Relaxed structures: amorphous Ge18Si16As13Te43.5Se9.5

A learned potential made each cell by melting and quenching, and set its density. DFT then relaxed only the atoms.

A cell of the glass (As10Ge14Se8Si13Te35), relaxed in r2SCAN-D3:
80
Lattice="13.7683 0 0 0 13.7683 0 0 0 13.7683" pbc="T T T"
Se 2.056 10.767 0.216
Te 7.987 1.073 0.645
Si 8.447 7.377 0.669
Te 4.437 1.393 0.904
Si 10.384 1.383 1.01
Te 6.083 8.166 1.041
Se 0.547 2.624 1.217
Ge 5.198 3.757 1.483
Te 2.352 6.75 1.538
Ge 0.182 0.283 1.555
Te 12.623 8.821 1.59
Se 4.922 11.857 1.746
Ge 11.163 5.455 2.241
Se 8.603 11.152 2.154
Te 11.546 13.206 2.159
Si 6.522 10.316 2.345
Se 9.499 7.128 2.701
Te 10.849 2.986 2.946
Ge 3.744 5.07 2.957
As 7.11 4.061 3.116
Si 0.592 7.647 3.104
Ge 5.239 0.145 3.252
Ge 13.23 10.717 3.779
Te 1.339 13.256 3.821
Te 13.007 5.77 4.098
Si 3.261 1.107 4.251
Te 2.231 3.422 4.287
Ge 6.567 1.982 4.364
Te 5.708 5.747 4.553
As 1.358 9.245 4.668
Te 5.869 9.75 4.698
Te 8.959 0.866 5.044
Ge 5.864 12.317 5.284
Te 11.191 10.368 5.434
Te 9.292 5.164 5.943
Ge 13.633 1.419 5.963
Si 3.754 0.872 6.503
Si 0.324 8.436 6.648
As 5.591 2.399 6.651
As 11.724 8.134 6.659
As 7.924 12.87 6.728
Ge 9.669 2.782 6.913
Te 0.873 5.974 7.073
Te 3.909 12.233 7.093
Te 8.066 8.779 7.312
Se 12.969 13.204 7.271
Te 1.964 2.28 7.757
Si 6.92 0.923 7.926
Te 12.082 3.081 7.906
Si 8.564 6.391 8.079
Ge 5.105 7.708 8.266
Te 1.214 10.005 8.447
Se 8.587 2.155 8.896
Te 6.44 5.484 9.017
As 12.272 0.714 9.141
Te 2.791 6.192 9.055
As 11.596 8.49 9.145
Si 9.464 9.475 9.331
As 10.196 6.495 9.827
Te 9.364 11.931 9.838
Ge 0.782 1.413 10.001
Si 2.197 8.406 10.13
As 6.731 11.627 10.1
Te 5.999 0.348 10.208
Te 4.565 8.732 10.814
As 8.511 8.011 10.941
Te 0.569 3.781 11.163
Te 2.347 13.569 11.296
Te 0.625 7.612 11.944
Te 12.531 11.48 12.263
Se 11.38 1.68 12.689
Te 6.173 11.645 12.711
Te 5.651 4.884 12.94
Te 9.782 8.994 12.974
Si 12.991 3.181 13.211
Te 8.353 5.078 13.288
Si 0.178 9.681 13.313
Ge 0.837 12.719 13.253
Te 11.979 5.515 13.546
Ge 8.657 12.204 13.603

A cell of the glass (As10Ge14Se7Si12Te33), relaxed in r2SCAN-D3:
76
Lattice="13.5235 0 0 0 13.5235 0 0 0 13.5235" pbc="T T T"
Te 5.704 3.412 0.039
As 9.504 13.24 0.301
Te 0.824 9.137 0.359
Te 10.228 9.703 0.54
Se 13.097 12.275 0.547
Ge 1.989 6.845 0.847
As 4.407 7.051 0.77
As 5.719 0.961 0.975
Te 8.846 6.217 1.066
Si 2.867 10.484 1.068
Ge 3.266 0.863 1.343
Ge 9.586 2.558 1.454
As 11.144 4.773 1.491
Ge 7.439 4.002 1.957
Te 6.654 10.008 1.979
Si 4.349 9.008 2.103
As 9.67 11.745 2.32
As 2.875 3.048 2.443
Te 0.252 3.319 2.574
Si 12.044 11.924 2.572
Te 2.667 12.311 2.82
Ge 0.876 5.85 2.875
Te 11.986 6.908 2.954
Te 6.548 1.196 3.489
Te 5.942 5.293 3.745
Te 13.049 9.839 3.735
Te 9.967 1.204 3.817
Te 12.636 0.314 4.063
Te 4.154 8.836 4.635
As 3.177 2.154 4.75
Si 5.398 3.095 4.784
Se 2.145 6.019 4.897
Te 7.623 8.733 5.233
Te 9.752 5.28 5.64
Ge 1.794 3.887 5.876
Ge 11.567 9.482 5.886
Se 13.022 3.25 6.031
Te 6.271 12.423 6.108
Ge 9.744 7.794 6.311
Ge 2.15 9.552 6.344
Te 10.256 11.703 6.353
Te 2.201 12.142 6.543
Si 7.941 10.71 6.737
Te 6.237 2.956 7.188
Te 13.436 8.492 7.317
Si 8.152 4.609 7.502
Ge 4.437 11.879 7.909
Se 3.32 8.253 8.002
Si 13.395 3.063 8.281
Te 2.188 4.043 8.46
Se 7.143 6.319 8.628
Te 9.559 1.047 8.73
Ge 8.938 7.937 8.706
Se 0.052 0.84 8.872
Si 9.629 3.53 8.998
As 11.775 4.591 9.157
Te 7.607 10.117 9.154
Ge 3.966 9.986 9.501
Te 4.671 0.199 9.739
Si 11.661 0.563 10.074
Se 1.786 11.075 10.187
Te 11.491 11.591 10.469
Te 10.367 7.597 10.866
Si 3.168 12.427 11.326
Si 11.38 4.05 11.43
Te 8.824 3.834 11.463
Ge 8.09 6.517 11.88
Te 4.44 8.679 11.949
Te 12.075 1.8 12.264
Te 7.65 12.293 12.314
Te 2.273 0.993 12.48
Te 1.128 5.035 12.65
As 12.144 5.748 12.923
As 4.423 11.163 12.941
Si 11.153 11.791 12.936
Ge 7.611 9.635 12.981

A cell of the glass (As10Ge14Se8Si13Te34), relaxed in r2SCAN-D3:
79
Lattice="13.7 0 0 0 13.7 0 0 0 13.7" pbc="T T T"
Ge 0.153 8.245 0.121
Ge 10.332 10.318 0.151
Se 4.974 5.776 0.487
Te 11.704 12.578 0.611
Ge 4.189 1.383 0.699
Te 6.826 0.651 0.963
Si 3.746 7.623 1.15
Te 3.107 12.643 1.216
Te 12.172 4.876 1.649
Te 11.938 8.771 1.721
Se 1.58 7.233 1.773
Ge 7.389 7.962 1.885
Te 8.175 10.651 1.881
Ge 0.872 1.207 2.538
Te 10.486 2.905 2.484
Te 0.787 3.96 2.841
Te 5.017 8.329 3.181
Si 6.945 1.177 3.384
Te 3.432 1.952 3.415
Te 6.553 3.687 3.718
Te 8.998 7.095 3.891
Ge 8.976 4.517 3.982
Ge 9.019 11.682 4.135
Te 11.509 10.974 4.27
Se 8.882 0.443 4.392
Te 1.4 10.031 4.452
As 4.759 11.803 4.547
Si 5.097 0.433 4.625
Te 13.561 0.427 4.911
Ge 13.613 4.488 5.302
Te 12.772 6.951 5.438
Te 3.147 6.271 5.693
As 8.059 10.166 5.8
As 11.812 2.868 5.913
Ge 2.659 11.812 5.908
Si 1.297 8.012 5.997
As 1.899 0.392 6.434
Si 6.128 11.326 6.431
Te 9.628 4.327 6.495
As 1.987 4.09 6.568
Te 5.395 1.478 6.944
Te 11.892 10.575 7.044
Ge 9.42 10.978 7.644
Se 5.204 9.639 7.727
Si 6.636 13.195 7.788
Si 3.115 10.558 7.906
Si 12.531 2.989 8.212
Te 9.087 13.506 8.251
Te 1.351 8.841 8.403
Te 6.733 6.04 8.588
Te 13.302 0.553 8.866
Te 0.725 4.529 8.851
Te 10.901 6.299 9.122
As 10.625 3.528 9.63
Si 8.55 7.405 9.666
Si 8.996 9.761 9.673
Ge 3.958 2.651 9.836
Ge 5.789 12.789 9.986
Te 3.194 11.999 10.063
Ge 1.991 0.884 10.174
Te 11.4 9.743 10.701
Te 4.211 7.867 10.915
As 6.773 4.899 10.998
Se 5.526 1.127 11.192
Te 7.423 11.025 11.277
Si 12.612 1.112 11.372
Si 11.514 7.263 11.417
As 11.709 3.307 11.819
Se 3.07 3.94 11.787
As 7.636 7.093 11.844
Si 4.627 5.569 11.926
Se 13.593 6.608 11.972
As 10.805 13.343 11.986
Se 0.926 0.801 12.394
Te 9.528 1.912 12.421
Te 1.21 10.314 12.804
Ge 3.555 9.204 13.032
Te 9.835 6.526 13.149
Te 5.077 11.255 13.597

A cell of the glass (As10Ge14Se7Si12Te34), relaxed in r2SCAN-D3:
77
Lattice="13.5935 0 0 0 13.5935 0 0 0 13.5935" pbc="T T T"
Te 8.483 6.842 0.571
Te 12.283 7.195 0.746
Ge 1.331 1.525 0.809
Si 10.153 8.669 1.146
Te 3.867 1.75 1.433
Se 1.757 9.188 1.355
Te 13.487 12.92 1.453
Te 9.196 2.864 1.656
Si 3.983 8.777 1.767
Te 0.19 3.615 2.027
Ge 11.522 1.605 2.276
Te 4.464 6.361 2.391
Ge 1.319 11.159 2.702
Te 9.806 12.787 3.286
As 3.392 12.22 3.393
As 9.754 8.843 3.462
Ge 11.904 7.167 3.685
Te 4.877 10.108 3.672
Se 7.918 5.736 3.962
Te 7.144 2.09 4.081
As 1.152 2.897 4.365
Se 11.108 4.814 4.416
Si 10.886 10.732 4.366
Ge 5.799 6.373 4.645
As 13.298 10.645 4.571
Te 1.487 6.929 4.815
Te 12.542 1.52 4.989
Ge 8.321 0.131 5.262
Si 2.591 12.436 5.653
Ge 0.182 12.809 5.717
Ge 8.082 4.074 5.769
As 1.071 4.715 6.139
Te 6.766 11.872 6.244
Te 5.139 4.452 6.378
Ge 12.216 4.996 6.52
Te 6.062 8.202 6.525
Te 3.584 0.962 6.61
Ge 0.702 9.046 6.567
Se 10.294 10.641 6.627
Se 2.804 10.615 6.917
Te 11.542 7.453 7.005
As 9.663 1.07 7.081
Si 4.957 6.486 7.94
Si 10.664 12.582 7.89
Ge 5.693 13.547 7.86
Te 13.123 13.013 8.282
Te 7.541 1.684 8.51
Te 2.528 7.076 8.467
As 11.585 3.632 8.562
Te 9.263 4.746 9.199
Te 3.607 3.202 9.345
Ge 12.084 7.226 9.567
Te 5.389 10.123 9.563
Si 4.946 12.542 9.944
As 2.612 12.937 9.888
Te 13.324 4.946 9.984
Se 6.008 6.264 9.966
Te 9.53 12.299 10.145
Te 8.653 8.516 10.383
Si 10.153 6.542 10.713
Te 12.778 9.428 10.742
Si 4.702 4.694 11.038
As 2.185 7.681 11.002
Ge 2.873 1.449 11.136
Si 10.384 10.123 11.224
Te 12.771 0.18 11.549
Ge 3.763 9.56 11.511
Te 2.05 11.514 12.002
As 0.704 2.138 12.071
Te 6.101 13.039 12.138
Te 6.384 3.429 12.383
Te 2.961 5.736 12.553
Si 4.751 1.504 12.684
Te 10.795 3.42 12.962
Si 10.502 5.9 12.996
Te 5.464 9.098 13.365
Se 10.163 10.641 13.499

A cell of the glass (As10Ge14Se7Si13Te34), relaxed in r2SCAN-D3:
78
Lattice="13.6404 0 0 0 13.6404 0 0 0 13.6404" pbc="T T T"
Te 5.402 4.875 0.262
As 3.544 8.696 0.449
Se 1.531 5.744 0.763
Ge 8.539 7.438 0.855
Si 0.323 0.764 1.039
Te 8.119 12.295 1.035
Ge 4.768 1.772 1.137
Si 3.66 6.43 1.247
Te 4.432 12.49 1.158
As 6.533 8.931 1.696
Ge 11.134 2.891 1.813
Ge 12.274 7.119 1.806
Te 1.381 12.178 1.775
Ge 10.451 13.085 1.975
Te 10.227 8.827 2.471
As 13.518 2.391 2.675
Te 6.974 2.26 2.81
As 7.6 10.662 3.068
Te 12.509 11.864 3.177
Te 3.138 2.076 3.286
Se 7.959 5.612 3.262
Si 6.496 7.406 3.497
Ge 5.424 11.763 3.456
Te 4.161 6.348 3.72
Te 11.642 5.071 3.772
Te 10.139 1.238 3.909
As 0.6 5.861 4.328
Ge 12.757 0.72 4.422
Si 5.254 1.892 4.527
Te 0.182 8.416 4.759
Ge 9.548 6.295 4.976
Te 3.807 10.588 5.127
Se 6.211 13.437 5.199
Ge 9.757 8.768 5.31
Te 7.077 8.513 5.645
Te 4.532 3.33 6.491
Se 1.966 0.026 6.588
Te 1.013 4.934 6.701
Te 8.722 4.541 6.753
Si 5.089 12.04 6.754
Te 10.832 12.465 6.765
As 11.966 1.193 7.083
As 12.835 8.75 7.179
As 12.463 6.181 7.269
Te 7.649 1.436 7.883
Se 6.787 11.012 7.92
Si 0.308 0.393 8.129
Te 1.267 10.052 8.202
As 3.434 12.719 8.283
Te 4.701 6.393 8.517
Te 9.715 8.172 8.522
Si 5.511 2.49 8.67
Si 9.598 5.675 8.789
Ge 7.639 12.851 9.229
Ge 10.159 12.727 9.28
Te 1.128 2.393 9.461
Si 0.165 12.006 9.465
Te 11.925 5.023 9.553
Te 11.007 1.472 9.737
Si 4.349 0.753 9.826
Si 5.76 4.545 9.891
Ge 7.679 7.981 10.401
Te 11.676 11.066 10.546
Si 3.765 6.775 10.827
Se 1.526 7.182 10.765
Te 8.107 5.175 10.866
Si 2.323 0.883 11.057
Te 6.072 13.22 11.267
Se 1.427 12.435 11.38
As 4.113 4.565 11.638
Ge 11.556 7.716 11.706
Te 5.045 8.642 11.952
Te 9.194 9.107 12.328
Ge 1.486 7.789 13.073
Te 1.979 2.088 13.264
Te 11.271 5.615 13.447
Te 13.076 9.295 13.431
Te 11.685 0.487 13.513

A cell of the glass (As10Ge14Se8Si12Te34), relaxed in r2SCAN-D3:
78
Lattice="13.6535 0 0 0 13.6535 0 0 0 13.6535" pbc="T T T"
Te 10.23 5.53 0.51
Se 1.956 9.072 0.592
Te 1.733 13.456 0.632
Si 5.82 13.332 0.808
As 12.983 5.977 1.1
Si 2.637 11.166 1.231
Si 3.735 4.869 1.314
Ge 10.397 8.046 1.474
Se 11.3 13.41 1.537
Si 9.144 0.538 1.697
Te 5.303 6.844 1.676
Ge 11.528 2.427 1.76
Ge 3.9 0.574 2.026
Te 7.666 12.213 2.083
Si 3.061 7.852 2.259
As 12.737 8.161 2.272
Se 1.888 5.851 2.389
Te 4.328 2.989 2.921
Te 8.533 8.469 3.134
Te 13.649 2.572 3.305
Se 8.805 4.018 3.584
Si 2.407 11.214 3.578
Si 9.097 1.766 3.698
Te 13.604 11.547 3.935
Te 3.883 13.09 4.375
Te 12.618 6.759 4.484
Te 3.306 9.03 4.47
Se 7.147 1.207 4.911
As 10.671 0.714 5.171
Si 7.419 3.48 5.343
As 5.592 4.957 5.32
Ge 9.181 6.821 5.313
As 12.325 2.526 5.564
Te 2.092 4.604 6.439
Ge 12.355 8.582 6.366
Ge 0.209 10.629 6.501
As 4.361 3.289 6.705
Te 0.527 0.968 6.755
Te 6.835 6.762 6.766
Te 6.987 11.017 6.76
Te 9.801 8.812 6.981
Si 9.257 1.224 7.069
Se 8.518 3.403 7.35
Te 4.326 11.105 7.517
Te 11.523 11.69 7.59
Si 7.845 13.11 8.036
As 11.208 5.467 8.089
Ge 1.014 3.116 8.283
Te 13.287 7.065 8.334
Si 12.702 13.613 8.585
Se 6.012 0.645 8.727
Ge 4.486 4.011 9.062
Te 10.881 1.623 9.248
Ge 12.498 3.829 9.423
Te 3.324 6.284 9.4
Te 2.804 2.144 9.889
Si 4.297 10.323 9.917
Te 1.972 9.322 9.995
Te 9.894 5.806 10.299
Te 8.627 12.183 10.304
Te 6.664 3.861 10.374
Ge 13.233 10.585 10.386
Te 6.187 8.78 10.571
Te 0.416 13.158 10.628
Ge 6.354 13.337 10.897
As 4.132 12.28 11.271
As 4.432 7.092 11.608
Ge 11.798 4.891 11.847
Te 13.606 6.734 12.314
Ge 5.867 5.212 12.515
Ge 11.431 13.38 12.578
As 6.2 1.339 12.747
Se 3.536 4.159 12.876
Te 12.694 2.538 12.977
Te 10.159 9.602 13.019
Te 12.637 10.798 13.122
Te 8.7 1.845 13.219
Te 4.91 11.099 13.528
